Relaxed crystal structures

Hg3Te2Cl2 (I213), relaxed in PBE:
{"group": "I2_13", "cell": {"a": 9.679}, "sites": [["Hg", "12b", 0.3173, 0, 0.25], ["Te", "8a", 0.277, 0.277, 0.277], ["Cl", "8a", 0.0044, 0.0044, 0.0044]]}

Hg3Te2Br2 (I213), relaxed in PBE:
{"group": "I2_13", "cell": {"a": 9.92}, "sites": [["Hg", "12b", 0.312, 0, 0.25], ["Te", "8a", 0.2714, 0.2714, 0.2714], ["Br", "8a", 0.0028, 0.0028, 0.0028]]}

Cs2HgI4 (P21/m), relaxed in PBE:
{"group": "P2_1/m", "cell": {"a": 8.488, "b": 8.601, "c": 10.959, "beta": 108.8}, "sites": [["Cs", "2e", 0.217, 0.25, 0.5494], ["Cs", "2e", 0.2708, 0.25, 0.0725], ["Hg", "2e", 0.2095, 0.75, 0.2933], ["I", "2e", 0.3831, 0.75, 0.5629], ["I", "2e", 0.4119, 0.75, 0.1313], ["I", "4f", -0.0133, 0.0094, 0.232]]}

Cs2HgTe2 (I4/mmm), relaxed in PBE:
{"group": "I4/mmm", "cell": {"a": 5.599, "c": 18.861}, "sites": [["Hg", "2a", 0, 0, 0], ["Te", "4e", 0, 0, 0.1398], ["Cs", "4e", 0, 0, 0.3464]]}

Cs2HgTe2 (C2/m), relaxed in PBE:
{"group": "C2/m", "cell": {"a": 19.023, "b": 5.632, "c": 5.582, "beta": 102.91}, "sites": [["Hg", "2a", 0, 0, 0], ["Te", "4i", 0.1387, 0, 0.2101], ["Cs", "4i", 0.3481, 0, 0.2846]]}

Rb2HgTe2 (Ibam), relaxed in PBE:
{"group": "Ibam", "cell": {"a": 7.695, "b": 14.904, "c": 7.632}, "sites": [["Hg", "4a", 0, 0, 0.25], ["Rb", "8j", 0.1867, 0.3602, 0], ["Te", "8j", 0.1975, 0.1086, 0]]}

K2HgSnTe4 (I-42m), relaxed in PBE:
{"group": "I-42m", "cell": {"a": 8.802, "c": 7.474}, "sites": [["Hg", "2a", 0, 0, 0], ["Sn", "2b", 0, 0, 0.5], ["K", "4c", 0, 0.5, 0], ["Te", "8i", 0.175, 0.175, 0.2626]]}

Cs2HgTe2 (Ibam), relaxed in PBE:
{"group": "Ibam", "cell": {"a": 8.988, "b": 15.478, "c": 7.669}, "sites": [["Hg", "4c", 0, 0, 0], ["Cs", "8j", 0.1572, 0.3615, 0], ["Te", "8j", 0.2226, 0.1133, 0]]}

Cs4HgAs2 (R-3m), relaxed in PBE:
{"group": "R-3m", "cell": {"a": 6.378, "c": 29.512}, "sites": [["Hg", "3a", 0, 0, 0], ["As", "6c", 0, 0, 0.0856], ["Cs", "6c", 0, 0, 0.2075], ["Cs", "6c", 0, 0, 0.3832]]}
